Relaxed structures from a DFT study of an adatom of Al on free-standing monolayer GaSe

They can include metastable forms and reference structures, such as a clean host or a free molecule. Learned potentials proposed many of the starting structures, and made any amorphous part.

A slab (AlGa72Se72, net moment 1 μB), relaxed in r2SCAN+rVV10:
145
Lattice="22.5035 0 0 -11.2517 19.4886 0 0 0 21" pbc="T T F"
Se -0.001 2.18 7.108
Se 3.748 2.174 7.102
Se 7.499 2.174 7.114
Se 11.251 2.173 7.11
Se 15.003 2.174 7.114
Se 18.755 2.175 7.103
Se -1.875 5.42 7.115
Se 1.874 5.42 7.115
Se 5.623 5.421 7.107
Se 9.376 5.421 7.105
Se 13.127 5.421 7.105
Se 16.88 5.421 7.108
Se -3.748 8.668 7.111
Se 0 8.668 7.115
Se 3.747 8.668 7.111
Se 7.497 8.666 7.102
Se 11.251 8.671 7.098
Se 15.006 8.666 7.102
Se -5.621 11.916 7.107
Se -1.874 11.918 7.114
Se 1.873 11.918 7.114
Se 5.62 11.916 7.107
Se 9.358 11.912 7.081
Se 13.145 11.912 7.081
Se 11.251 15.138 7.082
Se -7.496 15.163 7.112
Se -3.75 15.167 7.115
Se 0 15.167 7.116
Se 3.749 15.167 7.115
Se 7.495 15.163 7.113
Se -9.371 18.397 7.134
Se -5.62 18.412 7.105
Se -1.876 18.415 7.114
Se 1.875 18.415 7.115
Se 5.619 18.412 7.105
Se 9.37 18.397 7.134
Ga 0 0.011 8.242
Ga 3.763 0.012 8.267
Ga 7.501 0.01 8.273
Ga 11.251 0.01 8.274
Ga 15.001 0.01 8.273
Ga 18.74 0.012 8.267
Ga -1.88 3.257 8.275
Ga 1.88 3.257 8.274
Ga 5.622 3.257 8.269
Ga 9.377 3.259 8.269
Ga 13.125 3.259 8.269
Ga 16.881 3.257 8.269
Ga -3.752 6.503 8.272
Ga 0 6.504 8.276
Ga 3.751 6.504 8.272
Ga 7.5 6.505 8.266
Ga 11.251 6.508 8.262
Ga 15.002 6.505 8.266
Ga -5.627 9.75 8.266
Ga -1.876 9.753 8.273
Ga 1.875 9.753 8.273
Ga 5.626 9.75 8.266
Ga 9.375 9.756 8.256
Ga 13.128 9.756 8.256
Ga -7.501 12.992 8.264
Ga -3.751 12.998 8.273
Ga 0 13.001 8.275
Ga 3.75 12.998 8.273
Ga 7.5 12.992 8.264
Ga 11.251 12.961 8.257
Ga -1.876 16.25 8.275
Ga 1.875 16.25 8.275
Ga 9.392 16.209 8.266
Ga 13.11 16.209 8.266
Ga -5.625 16.251 8.271
Ga 5.624 16.251 8.271
Ga 7.502 0.012 10.705
Ga 11.251 0.012 10.706
Ga 15 0.012 10.705
Ga 0 0.051 10.666
Ga 3.789 0.054 10.703
Ga 18.713 0.055 10.703
Ga -1.874 3.269 10.708
Ga 1.874 3.27 10.708
Ga 5.627 3.265 10.701
Ga 9.378 3.262 10.701
Ga 13.124 3.262 10.701
Ga 16.875 3.265 10.701
Ga -3.754 6.506 10.703
Ga 0 6.511 10.708
Ga 3.753 6.506 10.703
Ga 7.503 6.51 10.698
Ga 11.251 6.51 10.694
Ga 15 6.51 10.698
Ga -5.628 9.751 10.698
Ga -1.877 9.755 10.705
Ga 1.877 9.755 10.705
Ga 5.627 9.751 10.698
Ga 9.382 9.764 10.687
Ga 13.121 9.764 10.687
Ga -3.753 13.001 10.704
Ga 0 13.002 10.706
Ga 3.752 13.001 10.704
Ga 7.502 12.988 10.697
Ga 11.251 13.029 10.695
Ga 15.001 12.988 10.697
Ga 9.392 16.192 10.699
Ga 13.111 16.193 10.699
Ga -5.629 16.254 10.702
Ga -1.876 16.252 10.706
Ga 1.875 16.252 10.706
Ga 5.628 16.254 10.702
Se 11.251 8.674 11.85
Se -9.392 18.399 11.831
Se 9.39 18.399 11.831
Se 0 2.17 11.882
Se 3.753 2.199 11.879
Se 7.502 2.179 11.86
Se 11.251 2.179 11.864
Se 15.001 2.179 11.86
Se 18.75 2.199 11.879
Se -1.877 5.429 11.868
Se 1.877 5.429 11.868
Se 5.63 5.427 11.862
Se 9.378 5.427 11.857
Se 13.124 5.427 11.857
Se 16.873 5.427 11.862
Se -3.753 8.671 11.862
Se 0 8.677 11.867
Se 3.752 8.671 11.862
Se 7.507 8.675 11.853
Se 14.995 8.675 11.853
Se -5.626 11.914 11.861
Se -1.877 11.92 11.866
Se 1.876 11.92 11.866
Se 5.625 11.914 11.861
Se 9.38 11.919 11.853
Se 13.122 11.919 11.853
Se -7.501 15.157 11.86
Se -3.755 15.171 11.863
Se -0.001 15.168 11.866
Se 3.754 15.17 11.863
Se 7.499 15.157 11.86
Se 11.251 15.198 11.945
Se -5.625 18.418 11.871
Se -1.876 18.418 11.866
Se 1.875 18.418 11.866
Se 5.624 18.418 11.871
Al 11.25 18.212 13.919

A slab (AlGa72Se72, charge +1), relaxed in r2SCAN+rVV10:
145
Lattice="22.5035 0 0 -11.2517 19.4886 0 0 0 21" pbc="T T F"
Se 0 2.202 7.143
Se -9.345 18.388 7.142
Se 9.345 18.387 7.144
Se 3.763 2.173 7.182
Se 7.507 2.167 7.205
Se 11.251 2.165 7.208
Se 14.994 2.167 7.204
Se 18.739 2.173 7.177
Se -1.88 5.427 7.196
Se 1.88 5.426 7.198
Se 5.63 5.419 7.205
Se 9.378 5.415 7.207
Se 13.124 5.414 7.207
Se 16.872 5.419 7.204
Se -3.752 8.666 7.207
Se 0 8.668 7.206
Se 3.751 8.666 7.208
Se 7.5 8.662 7.208
Se 11.251 8.659 7.207
Se 15.002 8.662 7.207
Se -5.623 11.907 7.208
Se -1.875 11.91 7.212
Se 1.874 11.91 7.212
Se 5.622 11.907 7.208
Se 9.373 11.903 7.205
Se 13.128 11.903 7.204
Se -7.492 15.147 7.196
Se 7.491 15.147 7.197
Se 11.251 15.142 7.18
Se -3.746 15.155 7.207
Se 0 15.157 7.212
Se 3.745 15.155 7.207
Se -5.612 18.404 7.198
Se -1.872 18.405 7.209
Se 1.871 18.405 7.209
Se 5.611 18.403 7.196
Ga 0.001 0 8.184
Ga 3.762 0.004 8.322
Ga 18.74 0.006 8.318
Ga 1.885 3.256 8.322
Ga 20.616 3.256 8.319
Ga 9.374 16.227 8.321
Ga 13.128 16.227 8.319
Ga 7.512 0.004 8.365
Ga 11.251 0.002 8.372
Ga 14.99 0.003 8.365
Ga 5.639 3.256 8.358
Ga 9.382 3.253 8.369
Ga 13.12 3.252 8.369
Ga 16.864 3.256 8.355
Ga 0 6.506 8.357
Ga 3.759 6.505 8.365
Ga 7.507 6.499 8.369
Ga 11.251 6.496 8.37
Ga 14.995 6.499 8.368
Ga 18.744 6.505 8.363
Ga -1.877 9.747 8.37
Ga 1.876 9.747 8.371
Ga 5.627 9.743 8.371
Ga 9.377 9.736 8.369
Ga 13.125 9.737 8.368
Ga 16.875 9.743 8.37
Ga -3.749 12.99 8.371
Ga 0 12.992 8.374
Ga 3.748 12.99 8.371
Ga 7.498 12.981 8.365
Ga 11.251 12.976 8.357
Ga 15.004 12.981 8.364
Ga -5.618 16.236 8.357
Ga -1.873 16.24 8.371
Ga 1.872 16.24 8.371
Ga 5.618 16.236 8.357
Ga 0.001 0.004 10.592
Ga 3.804 0.041 10.757
Ga 7.512 0.005 10.797
Ga 11.251 0.003 10.804
Ga 14.989 0.006 10.797
Ga 18.697 0.04 10.753
Ga 1.937 3.274 10.758
Ga 5.652 3.264 10.792
Ga 9.384 3.254 10.801
Ga 13.118 3.253 10.801
Ga 16.848 3.265 10.789
Ga 20.567 3.276 10.754
Ga -0.001 6.502 10.787
Ga 3.761 6.504 10.797
Ga 7.509 6.5 10.801
Ga 11.251 6.496 10.802
Ga 14.993 6.501 10.8
Ga 18.741 6.504 10.796
Ga -1.877 9.746 10.802
Ga 1.876 9.746 10.802
Ga 5.628 9.743 10.803
Ga 9.376 9.734 10.801
Ga 13.126 9.734 10.8
Ga 16.875 9.743 10.802
Ga -3.75 12.991 10.802
Ga 0 12.993 10.806
Ga 3.75 12.991 10.803
Ga 7.499 12.979 10.797
Ga 11.251 12.959 10.79
Ga 15.003 12.979 10.796
Ga -5.622 16.238 10.788
Ga -1.874 16.24 10.803
Ga 1.873 16.241 10.803
Ga 5.622 16.239 10.788
Ga 9.385 16.171 10.755
Ga 13.119 16.171 10.753
Se -0.003 2.131 11.857
Se 18.741 2.173 11.948
Se -1.875 5.403 11.948
Se 1.873 5.403 11.949
Se -7.51 15.164 11.949
Se 7.51 15.164 11.949
Se -9.408 18.422 11.853
Se -5.637 18.41 11.949
Se 5.635 18.411 11.949
Se 9.408 18.425 11.852
Se 3.76 2.171 11.954
Se 7.504 2.167 11.96
Se 11.251 2.166 11.966
Se 14.998 2.168 11.961
Se 5.629 5.416 11.96
Se 9.377 5.414 11.965
Se 13.125 5.415 11.965
Se 16.873 5.416 11.96
Se -3.751 8.659 11.964
Se -0.001 8.654 11.961
Se 3.75 8.66 11.965
Se 7.501 8.661 11.966
Se 11.251 8.66 11.965
Se 15.001 8.661 11.965
Se -5.628 11.911 11.964
Se -1.877 11.909 11.966
Se 1.876 11.909 11.966
Se 5.628 11.911 11.965
Se 9.376 11.906 11.96
Se 13.127 11.905 11.96
Se 11.253 15.144 11.951
Se -3.758 15.162 11.961
Se 0 15.159 11.967
Se 3.758 15.162 11.961
Se -1.878 18.407 11.965
Se 1.877 18.407 11.965
Al -11.246 19.486 13.858

A slab (AlGa72Se72, charge +1), relaxed in r2SCAN+rVV10:
145
Lattice="22.5035 0 0 -11.2517 19.4886 0 0 0 21" pbc="T T F"
Se 0.01 2.171 7.18
Se 3.761 2.165 7.207
Se 7.505 2.166 7.215
Se 11.249 2.166 7.215
Se 14.993 2.166 7.208
Se 18.743 2.171 7.179
Se -1.875 5.437 7.178
Se 1.882 5.421 7.207
Se 5.63 5.416 7.216
Se 9.377 5.414 7.216
Se 13.124 5.415 7.216
Se 16.873 5.421 7.208
Se -3.752 8.668 7.212
Se 0.003 8.668 7.212
Se 3.754 8.664 7.215
Se 7.503 8.661 7.217
Se 11.252 8.661 7.216
Se 15.001 8.664 7.215
Se -5.624 11.909 7.215
Se -1.874 11.911 7.214
Se 1.875 11.91 7.215
Se 5.625 11.907 7.215
Se 9.377 11.905 7.216
Se 13.129 11.906 7.215
Se 7.497 15.148 7.208
Se 11.257 15.148 7.206
Se -7.495 15.152 7.211
Se -3.747 15.156 7.214
Se -0.001 15.156 7.214
Se 3.747 15.152 7.212
Se -9.355 18.393 7.176
Se -5.618 18.404 7.211
Se -1.874 18.405 7.215
Se 1.869 18.404 7.212
Se 5.606 18.394 7.18
Se 9.378 18.393 7.177
Ga -1.876 3.267 8.295
Ga 1.886 3.253 8.338
Ga 16.868 3.253 8.341
Ga 9.377 16.23 8.338
Ga -11.234 19.477 8.292
Ga 7.487 19.479 8.293
Ga 7.507 0.001 8.375
Ga 11.248 0.001 8.376
Ga 5.638 3.253 8.373
Ga 9.377 3.251 8.377
Ga 13.117 3.253 8.374
Ga -3.752 6.505 8.359
Ga 0.002 6.504 8.358
Ga 3.761 6.503 8.373
Ga 7.506 6.498 8.378
Ga 11.248 6.498 8.378
Ga 14.993 6.503 8.374
Ga -5.629 9.748 8.376
Ga -1.875 9.749 8.373
Ga 1.88 9.748 8.375
Ga 5.63 9.742 8.378
Ga 9.377 9.739 8.378
Ga 13.125 9.742 8.378
Ga -7.499 12.987 8.375
Ga -3.749 12.992 8.376
Ga 0 12.992 8.376
Ga 3.75 12.987 8.376
Ga 7.501 12.98 8.374
Ga 11.254 12.98 8.373
Ga -9.369 16.234 8.357
Ga -5.62 16.237 8.372
Ga -1.874 16.24 8.376
Ga 1.872 16.238 8.373
Ga 5.619 16.234 8.36
Ga -7.492 19.484 8.357
Ga 3.742 19.486 8.36
Ga -1.88 3.303 10.718
Ga -11.202 19.458 10.715
Ga 7.455 19.461 10.715
Ga 3.765 0 10.79
Ga 7.507 0.001 10.807
Ga 11.248 0.001 10.807
Ga 14.99 0.001 10.792
Ga 1.962 3.297 10.774
Ga 5.646 3.256 10.805
Ga 9.377 3.252 10.81
Ga 13.108 3.255 10.806
Ga 16.798 3.294 10.778
Ga -3.758 6.506 10.793
Ga 0.007 6.507 10.791
Ga 3.768 6.509 10.805
Ga 7.508 6.499 10.811
Ga 11.247 6.499 10.811
Ga 14.987 6.509 10.807
Ga -5.629 9.748 10.807
Ga -1.875 9.748 10.804
Ga 1.879 9.747 10.807
Ga 5.63 9.742 10.81
Ga 9.377 9.737 10.811
Ga 13.124 9.742 10.81
Ga -7.499 12.987 10.807
Ga -3.749 12.992 10.808
Ga 0 12.992 10.808
Ga 3.75 12.987 10.807
Ga 7.499 12.972 10.806
Ga 11.255 12.971 10.805
Ga 9.378 16.144 10.774
Ga -9.369 16.227 10.79
Ga -5.62 16.238 10.803
Ga -1.874 16.239 10.808
Ga 1.873 16.238 10.804
Ga 5.62 16.23 10.793
Se -0.009 2.16 11.878
Se 18.761 2.158 11.883
Se -1.875 5.405 11.95
Se -9.381 18.408 11.948
Se 5.635 18.411 11.949
Se 9.378 18.416 11.881
Se 3.759 2.163 11.965
Se 7.504 2.165 11.972
Se 11.25 2.164 11.973
Se 14.995 2.164 11.967
Se 1.878 5.42 11.965
Se 5.629 5.414 11.971
Se 9.377 5.413 11.975
Se 13.125 5.415 11.972
Se 16.876 5.42 11.967
Se -3.749 8.657 11.964
Se 0 8.656 11.963
Se 3.752 8.664 11.973
Se 7.502 8.661 11.975
Se 11.252 8.661 11.975
Se 15.002 8.664 11.973
Se -5.625 11.91 11.971
Se -1.874 11.908 11.97
Se 1.876 11.909 11.971
Se 5.625 11.908 11.973
Se 9.377 11.906 11.971
Se 13.129 11.908 11.972
Se -7.503 15.16 11.963
Se -3.751 15.158 11.97
Se 0.002 15.158 11.97
Se 3.755 15.16 11.964
Se 7.498 15.153 11.965
Se 11.258 15.152 11.965
Se -5.629 18.407 11.963
Se -1.875 18.405 11.971
Se 1.88 18.407 11.964
Al 20.659 1.084 13.824

A slab (AlGa72Se72, charge +2, net moment 1 μB), relaxed in HSE06:
145
Lattice="22.6561 0 0 -11.328 19.6207 0 0 0 21" pbc="T T F"
Se 0.017 2.19 7.484
Se 3.794 2.181 7.534
Se 7.556 2.182 7.537
Se 11.322 2.182 7.538
Se 15.084 2.181 7.534
Se 18.862 2.19 7.483
Se -1.889 5.492 7.483
Se 1.898 5.466 7.533
Se 5.67 5.454 7.538
Se 9.439 5.452 7.539
Se 13.208 5.454 7.539
Se 16.98 5.466 7.534
Se -3.781 8.731 7.533
Se 0.003 8.732 7.532
Se 3.779 8.724 7.537
Se 7.553 8.719 7.539
Se 11.325 8.719 7.539
Se 15.099 8.724 7.538
Se -5.666 11.99 7.538
Se -1.889 11.993 7.535
Se 1.887 11.99 7.537
Se 5.662 11.985 7.537
Se 9.439 11.982 7.538
Se 13.216 11.985 7.538
Se 7.542 15.243 7.534
Se 11.336 15.243 7.534
Se -7.546 15.252 7.533
Se -3.775 15.259 7.536
Se -0.004 15.259 7.536
Se 3.767 15.251 7.532
Se -9.405 18.51 7.484
Se -5.654 18.529 7.533
Se -1.889 18.531 7.538
Se 1.875 18.529 7.533
Se 5.627 18.509 7.484
Se 9.44 18.51 7.484
Ga -1.889 3.305 8.552
Ga 1.905 3.28 8.624
Ga 16.974 3.28 8.625
Ga 9.439 16.33 8.624
Ga -11.299 19.603 8.553
Ga 7.521 19.603 8.552
Ga 7.56 0.003 8.694
Ga 11.317 0.003 8.694
Ga 5.689 3.284 8.693
Ga 9.439 3.278 8.696
Ga 13.189 3.283 8.694
Ga 7.56 6.545 8.697
Ga 11.318 6.545 8.697
Ga -3.782 6.561 8.671
Ga 0.004 6.562 8.67
Ga 3.8 6.556 8.693
Ga 15.079 6.556 8.694
Ga -1.889 9.821 8.689
Ga 1.894 9.817 8.693
Ga 5.669 9.807 8.696
Ga 9.439 9.8 8.697
Ga 13.208 9.806 8.696
Ga 16.983 9.817 8.694
Ga -3.777 13.081 8.694
Ga -0.002 13.081 8.693
Ga 3.773 13.071 8.693
Ga 7.549 13.051 8.693
Ga 11.328 13.051 8.694
Ga 15.105 13.071 8.694
Ga -9.425 16.336 8.671
Ga -5.656 16.345 8.689
Ga -1.889 16.35 8.694
Ga 1.877 16.345 8.689
Ga 5.647 16.335 8.671
Ga -7.532 19.614 8.671
Ga 3.754 19.614 8.671
Ga -1.89 3.387 10.996
Ga -11.229 19.563 10.997
Ga 7.45 19.562 10.996
Ga 3.804 -0.001 11.129
Ga 15.073 -0.001 11.129
Ga 2.087 3.386 11.09
Ga 16.791 3.385 11.091
Ga -3.791 6.567 11.129
Ga 0.012 6.567 11.129
Ga -1.889 9.82 11.146
Ga 9.439 16.12 11.09
Ga -9.425 16.326 11.129
Ga -5.657 16.346 11.146
Ga 1.878 16.346 11.146
Ga 5.646 16.326 11.129
Ga 7.56 0.002 11.151
Ga 11.317 0.002 11.151
Ga 5.709 3.289 11.153
Ga 9.439 3.279 11.154
Ga 13.168 3.289 11.153
Ga 7.563 6.547 11.155
Ga 11.315 6.547 11.156
Ga 3.815 6.571 11.152
Ga 15.063 6.571 11.153
Ga 1.894 9.818 11.15
Ga 5.67 9.806 11.154
Ga 9.439 9.796 11.156
Ga 13.207 9.806 11.155
Ga 16.984 9.818 11.151
Ga 7.544 13.031 11.153
Ga 11.334 13.031 11.153
Ga -3.776 13.081 11.151
Ga -0.003 13.081 11.151
Ga 3.772 13.071 11.15
Ga 15.106 13.071 11.151
Ga -1.889 16.349 11.151
Se -0.039 2.16 12.18
Se 18.914 2.159 12.178
Se 9.438 18.573 12.181
Se 3.796 2.179 12.311
Se 7.559 2.179 12.318
Se 11.318 2.178 12.318
Se 15.081 2.178 12.312
Se -1.889 5.446 12.283
Se 1.896 5.47 12.31
Se 5.672 5.456 12.317
Se 9.439 5.451 12.317
Se 13.205 5.456 12.318
Se 16.982 5.47 12.311
Se -3.777 8.717 12.303
Se -0.001 8.718 12.302
Se 3.778 8.729 12.317
Se 7.552 8.72 12.317
Se 11.326 8.72 12.317
Se 15.1 8.729 12.318
Se -5.664 11.991 12.311
Se -1.889 11.989 12.309
Se 1.886 11.991 12.31
Se 5.657 11.984 12.317
Se 9.439 11.98 12.318
Se 13.22 11.984 12.318
Se 7.538 15.243 12.31
Se 11.339 15.243 12.311
Se -7.556 15.262 12.303
Se -3.779 15.261 12.309
Se 0 15.261 12.309
Se 3.777 15.262 12.303
Se -9.446 18.534 12.283
Se -5.668 18.533 12.303
Se -1.889 18.529 12.311
Se 1.889 18.532 12.303
Se 5.667 18.533 12.282
Al 20.766 1.092 13.517

A slab (AlGa72Se72, charge +2, net moment 1 μB), relaxed in HSE06:
145
Lattice="22.6561 0 0 -11.328 19.6207 0 0 0 21" pbc="T T F"
Se 0.001 2.26 7.41
Se -9.37 18.491 7.412
Se 9.372 18.491 7.409
Se 3.801 2.194 7.509
Se 7.565 2.182 7.532
Se 11.329 2.179 7.537
Se 15.092 2.182 7.531
Se 18.857 2.194 7.505
Se -1.896 5.473 7.53
Se 1.897 5.473 7.53
Se 5.673 5.46 7.531
Se 9.444 5.452 7.534
Se 13.214 5.452 7.534
Se 16.985 5.46 7.531
Se -3.777 8.725 7.544
Se 0.001 8.728 7.541
Se 3.778 8.726 7.543
Se 7.552 8.721 7.536
Se 11.329 8.717 7.533
Se 15.106 8.721 7.537
Se -5.66 11.987 7.544
Se -1.887 11.991 7.548
Se 1.888 11.991 7.547
Se 5.661 11.986 7.542
Se 9.436 11.978 7.53
Se 13.222 11.978 7.531
Se -7.536 15.242 7.531
Se 7.537 15.242 7.528
Se 11.329 15.232 7.506
Se -3.769 15.257 7.542
Se 0 15.26 7.547
Se 3.77 15.257 7.539
Se -5.64 18.527 7.532
Se -1.882 18.53 7.544
Se 1.883 18.53 7.543
Se 5.641 18.527 7.528
Ga 0 0 8.288
Ga 3.798 0.007 8.615
Ga 18.859 0.007 8.611
Ga 1.905 3.285 8.613
Ga 20.752 3.285 8.611
Ga 9.436 16.328 8.611
Ga 13.221 16.328 8.613
Ga 7.576 0.011 8.695
Ga 11.329 0.006 8.7
Ga 15.081 0.01 8.693
Ga 5.702 3.292 8.679
Ga 9.453 3.28 8.692
Ga 13.205 3.279 8.692
Ga 16.957 3.291 8.677
Ga 7.567 6.546 8.692
Ga 11.329 6.54 8.692
Ga 15.091 6.546 8.692
Ga 0.001 6.559 8.684
Ga 3.798 6.556 8.694
Ga 18.86 6.556 8.694
Ga -1.89 9.815 8.702
Ga 1.891 9.815 8.702
Ga 5.67 9.808 8.7
Ga 9.443 9.795 8.691
Ga 13.215 9.795 8.692
Ga 16.988 9.807 8.7
Ga 11.328 13.038 8.677
Ga -3.772 13.076 8.703
Ga 0.001 13.081 8.704
Ga 3.773 13.076 8.701
Ga 7.55 13.055 8.692
Ga 15.107 13.055 8.694
Ga -5.647 16.342 8.685
Ga 5.648 16.341 8.682
Ga -1.882 16.35 8.702
Ga 1.883 16.35 8.701
Ga 0 0.002 10.704
Ga 3.895 0.088 11.083
Ga 18.761 0.087 11.079
Ga 2.024 3.33 11.081
Ga 5.735 3.311 11.139
Ga 16.921 3.311 11.137
Ga 20.633 3.33 11.08
Ga 0 6.551 11.138
Ga 9.441 9.789 11.15
Ga 11.329 12.999 11.137
Ga 9.457 16.204 11.08
Ga 13.201 16.204 11.082
Ga -5.655 16.345 11.139
Ga 5.655 16.345 11.136
Ga 7.58 0.013 11.153
Ga 11.328 0.006 11.159
Ga 15.076 0.013 11.151
Ga 9.458 3.281 11.151
Ga 13.198 3.281 11.15
Ga 11.328 6.54 11.15
Ga 3.802 6.558 11.152
Ga 7.571 6.55 11.151
Ga 15.086 6.55 11.151
Ga 18.855 6.558 11.152
Ga -1.889 9.813 11.159
Ga 1.889 9.813 11.159
Ga 5.67 9.807 11.158
Ga 13.216 9.789 11.15
Ga 16.987 9.807 11.159
Ga 7.55 13.05 11.151
Ga -3.774 13.078 11.16
Ga 0 13.08 11.162
Ga 3.775 13.078 11.158
Ga 15.107 13.05 11.152
Ga -1.885 16.35 11.16
Ga 1.885 16.35 11.158
Se 0 2.085 12.105
Se -9.524 18.579 12.106
Se 9.524 18.579 12.104
Se 3.814 2.202 12.296
Se 7.568 2.186 12.315
Se 11.329 2.183 12.316
Se 15.089 2.186 12.313
Se 18.843 2.202 12.293
Se -1.888 5.434 12.295
Se 1.888 5.434 12.295
Se 5.677 5.46 12.314
Se 9.445 5.453 12.312
Se 13.212 5.453 12.312
Se 16.98 5.46 12.314
Se -3.776 8.719 12.318
Se 0 8.708 12.313
Se 3.777 8.719 12.318
Se 7.555 8.719 12.316
Se 11.328 8.716 12.311
Se 15.102 8.719 12.316
Se -5.665 11.991 12.318
Se -1.889 11.99 12.319
Se 1.89 11.99 12.318
Se 5.666 11.991 12.317
Se 9.438 11.975 12.313
Se 13.218 11.974 12.313
Se 11.328 15.217 12.294
Se -7.566 15.268 12.297
Se -3.786 15.267 12.314
Se 0 15.262 12.318
Se 3.787 15.267 12.312
Se 7.566 15.269 12.294
Se -5.677 18.539 12.297
Se -1.888 18.532 12.319
Se 1.889 18.531 12.317
Se 5.678 18.539 12.294
Al -0.001 0 13.591

A slab (AlGa72Se72, charge +1), relaxed in HSE06:
145
Lattice="22.6561 0 0 -11.328 19.6207 0 0 0 21" pbc="T T F"
Se 0 2.215 7.132
Se -9.41 18.513 7.133
Se 9.41 18.513 7.132
Se 3.788 2.187 7.168
Se 7.558 2.181 7.186
Se 11.328 2.18 7.188
Se 15.099 2.181 7.187
Se 18.869 2.187 7.17
Se -1.892 5.46 7.184
Se 1.892 5.46 7.183
Se 5.668 5.455 7.186
Se 9.442 5.451 7.187
Se 13.215 5.451 7.187
Se 16.989 5.454 7.187
Se -3.777 8.723 7.19
Se 0 8.724 7.189
Se 3.777 8.723 7.19
Se 7.552 8.72 7.188
Se 11.328 8.718 7.187
Se 15.105 8.72 7.188
Se -5.662 11.988 7.19
Se -1.887 11.991 7.191
Se 1.888 11.991 7.191
Se 5.663 11.988 7.19
Se 9.438 11.985 7.187
Se 13.218 11.985 7.187
Se 11.328 15.247 7.168
Se -7.545 15.252 7.183
Se -3.772 15.259 7.189
Se 0 15.26 7.191
Se 3.773 15.259 7.189
Se 7.545 15.252 7.183
Se -5.653 18.529 7.183
Se -1.885 18.53 7.19
Se 1.886 18.53 7.19
Se 5.653 18.529 7.184
Ga 0 0.001 8.165
Ga 3.788 0.005 8.303
Ga 7.563 0.004 8.341
Ga 11.328 0.003 8.345
Ga 15.094 0.004 8.342
Ga 18.869 0.005 8.304
Ga 1.898 3.277 8.303
Ga 5.678 3.278 8.334
Ga 9.446 3.275 8.342
Ga 13.211 3.274 8.342
Ga 16.978 3.278 8.335
Ga 20.759 3.277 8.304
Ga 0 6.549 8.336
Ga 3.785 6.548 8.341
Ga 7.559 6.543 8.342
Ga 11.328 6.54 8.342
Ga 15.098 6.543 8.343
Ga 18.872 6.547 8.342
Ga -1.889 9.813 8.345
Ga 1.889 9.813 8.344
Ga 5.666 9.809 8.344
Ga 9.441 9.803 8.342
Ga 13.215 9.803 8.342
Ga 16.99 9.809 8.345
Ga -3.774 13.078 8.344
Ga 0 13.08 8.346
Ga 3.775 13.078 8.344
Ga 7.55 13.069 8.341
Ga 11.328 13.064 8.334
Ga 15.106 13.069 8.341
Ga -5.657 16.346 8.335
Ga 5.657 16.346 8.336
Ga 9.439 16.338 8.303
Ga 13.217 16.338 8.302
Ga -1.885 16.35 8.344
Ga 1.886 16.35 8.345
Ga -0.001 0.001 10.596
Ga 3.832 0.041 10.763
Ga 7.565 0.006 10.797
Ga 11.328 0.003 10.802
Ga 15.092 0.006 10.798
Ga 18.827 0.039 10.764
Ga 1.95 3.297 10.763
Ga 5.696 3.288 10.792
Ga 9.449 3.276 10.799
Ga 13.208 3.275 10.799
Ga 16.961 3.288 10.793
Ga 20.707 3.297 10.764
Ga 0 6.546 10.791
Ga 3.788 6.549 10.798
Ga 7.561 6.545 10.799
Ga 11.328 6.54 10.799
Ga 15.096 6.545 10.799
Ga 18.869 6.548 10.799
Ga -1.889 9.812 10.801
Ga 1.889 9.812 10.801
Ga 5.667 9.809 10.801
Ga 9.441 9.8 10.799
Ga 13.216 9.8 10.799
Ga 16.99 9.809 10.802
Ga 11.328 13.044 10.792
Ga -3.775 13.079 10.801
Ga 0 13.08 10.802
Ga 3.775 13.079 10.801
Ga 7.551 13.067 10.798
Ga 15.106 13.066 10.798
Ga -5.659 16.348 10.79
Ga 5.66 16.348 10.79
Ga 9.448 16.284 10.763
Ga 13.209 16.281 10.762
Ga -1.886 16.351 10.801
Ga 1.887 16.351 10.801
Se 0.001 2.141 11.859
Se 3.792 2.189 11.948
Se 18.865 2.188 11.949
Se -1.887 5.442 11.946
Se 1.888 5.442 11.946
Se 11.328 15.242 11.948
Se -7.559 15.265 11.946
Se 7.559 15.265 11.946
Se -9.473 18.549 11.855
Se -5.671 18.534 11.946
Se 5.672 18.534 11.947
Se 9.475 18.55 11.859
Se 7.558 2.183 11.955
Se 11.328 2.181 11.958
Se 15.098 2.182 11.956
Se 5.67 5.454 11.955
Se 9.442 5.451 11.956
Se 13.215 5.451 11.957
Se 16.987 5.454 11.956
Se -3.776 8.719 11.958
Se 0 8.714 11.954
Se 3.776 8.719 11.957
Se 7.553 8.72 11.957
Se 11.328 8.718 11.956
Se 15.103 8.72 11.958
Se -5.665 11.991 11.957
Se -1.888 11.99 11.957
Se 1.889 11.99 11.957
Se 5.665 11.991 11.957
Se 9.439 11.984 11.955
Se 13.217 11.984 11.955
Se -3.781 15.264 11.954
Se 0 15.261 11.957
Se 3.782 15.263 11.954
Se -1.889 18.531 11.957
Se 1.889 18.531 11.957
Al -11.316 19.614 13.868
